Relaxed point defects in K3Na2In4I9 (I4/mmm)

Each is one defect in a periodic cell, named by the atoms that it adds and removes. Nearby atoms may have rearranged, and its site needn't be the most stable one. Unless it was free, the lattice is the bulk crystal's, which may come from another functional.

One In vacancy (I36In15K12Na8, charge -1), relaxed in r2SCAN+rVV10:
71
Lattice="0 9.6934 0 9.6934 4.8467 0 2.4233 2.4233 -30.6119" pbc="T T T"
I 4.848 9.69 -30.543
I 9.689 9.687 -30.537
I 9.696 14.536 -30.54
I 4.845 4.848 -30.429
I 2.431 2.425 -27.122
In 4.853 4.849 -27.097
I 2.432 7.277 -27.129
I 7.28 7.275 -27.132
In 4.855 9.696 -27.147
In 9.701 9.693 -27.145
I 7.282 12.119 -27.127
In 9.7 14.542 -27.15
I 4.848 9.691 -23.679
I 9.696 9.691 -23.674
I 9.694 14.536 -23.682
K 2.429 2.421 -23.592
I 4.852 4.848 -23.615
K 2.43 7.268 -23.601
K 7.274 7.267 -23.602
K 7.275 12.115 -23.599
In 4.856 9.697 -20.153
In 9.696 14.543 -20.154
In 4.856 4.853 -20.135
In 9.7 9.701 -20.149
I 2.427 2.425 -20.041
I 2.432 7.28 -20.044
I 7.282 7.277 -20.042
I 7.275 12.119 -20.04
Na 2.42 2.419 -16.855
Na 2.421 7.263 -16.868
Na 7.265 7.269 -16.854
I 4.858 9.671 -16.851
Na 7.272 12.113 -16.854
I 9.677 14.511 -16.858
I 4.856 4.866 -16.832
I 9.682 9.707 -16.848
I 2.426 2.416 -13.793
I 2.422 7.275 -13.804
I 7.305 7.273 -13.792
I 7.241 12.12 -13.795
Na 4.776 4.754 -13.669
Na 9.773 9.589 -13.67
Na 4.778 9.786 -13.668
Na 9.757 14.628 -13.674
I 4.796 4.915 -10.615
I 4.895 9.626 -10.6
I 9.64 9.757 -10.603
I 9.741 14.475 -10.62
In 7.214 12.119 -10.451
In 2.425 7.271 -10.439
In 7.317 7.27 -10.449
K 4.83 4.818 -7.162
K 9.709 14.572 -7.16
K 4.823 9.727 -7.149
K 9.711 9.664 -7.141
I 2.425 7.271 -6.83
I 7.233 7.267 -6.833
I 7.298 12.118 -6.83
I 2.421 2.428 -6.714
I 4.847 4.856 -3.576
I 4.847 9.691 -3.568
I 9.689 9.698 -3.567
I 9.69 14.536 -3.574
In 2.419 2.427 -3.468
In 2.42 7.273 -3.543
In 7.265 7.272 -3.544
In 7.267 12.119 -3.546
K 4.845 4.841 -0.07
K 4.844 9.693 -0.065
K 9.692 9.688 -0.064
K 9.693 14.54 -0.07

One In vacancy (I36In15K12Na8, charge +1), relaxed in r2SCAN+rVV10:
71
Lattice="0 9.6934 0 9.6934 4.8467 0 2.4233 2.4233 -30.6119" pbc="T T T"
K 2.429 7.28 -30.578
K 7.242 7.281 -30.596
K 2.423 12.1 -30.592
K 7.243 12.096 -30.573
I 4.837 4.842 -30.389
In 4.852 9.693 -27.209
I 2.433 2.404 -27.073
I 2.428 7.283 -27.08
I 7.276 7.285 -27.081
In 9.714 9.688 -27.132
I 7.28 12.094 -27.071
In 9.684 14.539 -27.112
In 4.858 4.843 -27.012
I 4.861 9.704 -23.909
I 9.713 9.7 -23.728
I 9.709 14.548 -23.693
K 2.443 2.431 -23.558
K 2.443 7.281 -23.587
K 7.286 7.284 -23.574
K 7.284 12.122 -23.562
I 4.864 4.857 -23.517
In 4.856 9.698 -20.232
In 9.713 9.699 -20.205
In 9.695 14.548 -20.191
In 4.859 4.853 -20.122
I 2.433 7.289 -20.053
I 2.436 2.415 -19.995
I 7.289 7.293 -20.008
I 7.281 12.108 -20.008
Na 7.237 7.246 -16.875
Na 2.436 7.261 -16.924
I 4.842 9.634 -16.863
Na 7.334 12.122 -16.878
Na 2.428 2.44 -16.835
I 9.741 9.742 -16.804
I 9.699 14.481 -16.779
I 4.836 4.897 -16.704
Na 4.806 9.829 -13.763
I 2.41 2.375 -13.688
Na 4.77 4.597 -13.663
I 7.306 7.311 -13.721
Na 9.741 9.513 -13.725
I 7.222 12.071 -13.721
Na 9.704 14.698 -13.708
I 2.389 7.249 -13.531
I 4.726 5.318 -10.549
In 2.414 7.281 -10.539
I 4.543 9.496 -10.545
I 9.982 9.883 -10.528
I 9.796 14.087 -10.546
In 7.316 7.492 -10.43
In 7.209 11.917 -10.422
I 2.421 7.277 -7.539
K 4.853 4.779 -7.01
I 7.189 7.284 -7.044
K 9.723 9.628 -6.958
K 4.832 9.761 -6.972
I 7.363 12.106 -7.032
K 9.695 14.614 -7.014
I 2.429 2.431 -6.696
In 2.409 7.273 -3.765
I 4.833 4.912 -3.513
In 7.29 7.281 -3.469
I 4.827 9.649 -3.493
I 9.692 9.743 -3.486
In 7.233 12.118 -3.454
I 9.685 14.493 -3.518
In 2.421 2.426 -3.313
I 2.413 7.265 -0.578
I 7.269 7.27 -0.124
I 7.245 12.114 -0.093

One In vacancy (I36In15K12Na8, atomic moments summing to 0.7 μB), relaxed in r2SCAN+rVV10:
71
Lattice="0 9.6934 0 9.6934 4.8467 0 2.4233 2.4233 -30.6119" pbc="T T T"
I 4.846 4.85 -30.378
In 4.857 9.687 -27.223
In 9.715 9.688 -27.153
I 2.437 2.404 -27.103
I 2.434 7.277 -27.088
I 7.283 7.277 -27.103
I 7.285 12.099 -27.097
In 9.693 14.536 -27.142
In 4.859 4.84 -27.03
I 4.858 9.696 -23.867
I 9.711 9.7 -23.725
I 9.702 14.544 -23.707
K 2.438 2.424 -23.576
K 2.441 7.281 -23.576
K 7.285 7.281 -23.582
K 7.283 12.117 -23.576
I 4.869 4.853 -23.543
In 4.854 9.699 -20.193
In 9.708 9.704 -20.17
In 9.695 14.548 -20.164
In 4.858 4.854 -20.109
I 2.429 2.426 -20.015
I 2.432 7.287 -20.029
I 7.286 7.29 -20.019
I 7.279 12.113 -20.022
Na 2.425 7.26 -16.868
I 4.86 9.661 -16.881
Na 2.427 2.425 -16.837
I 4.859 4.875 -16.769
Na 7.256 7.256 -16.846
I 9.71 9.721 -16.834
Na 7.3 12.123 -16.843
I 9.668 14.506 -16.829
I 2.409 2.388 -13.732
Na 4.73 4.675 -13.664
I 2.409 7.272 -13.712
I 7.345 7.304 -13.735
Na 9.766 9.575 -13.701
Na 4.776 9.766 -13.717
I 7.195 12.094 -13.723
Na 9.753 14.633 -13.706
I 4.773 5.093 -10.562
I 9.742 14.297 -10.57
In 2.416 7.277 -10.483
In 7.42 7.285 -10.457
I 4.876 9.472 -10.547
I 9.651 9.918 -10.544
In 7.104 12.106 -10.45
I 2.424 7.27 -7.191
K 4.833 4.797 -7.081
K 4.832 9.736 -7.051
K 9.708 14.589 -7.081
I 7.218 7.27 -6.955
K 9.709 9.646 -7.044
I 7.316 12.117 -6.944
I 2.424 2.423 -6.67
In 2.412 7.277 -3.639
I 4.838 4.889 -3.542
In 7.283 7.275 -3.524
I 4.84 9.667 -3.522
I 9.683 9.73 -3.52
In 7.241 12.123 -3.518
I 9.686 14.512 -3.54
In 2.418 2.429 -3.366
I 2.419 7.269 -0.286
I 7.253 7.264 -0.058
K -0.001 4.843 0.001
K 4.833 4.843 -0.018
K 9.692 4.848 -0.02
K 4.836 9.693 0.001
I 7.265 12.117 -0.034
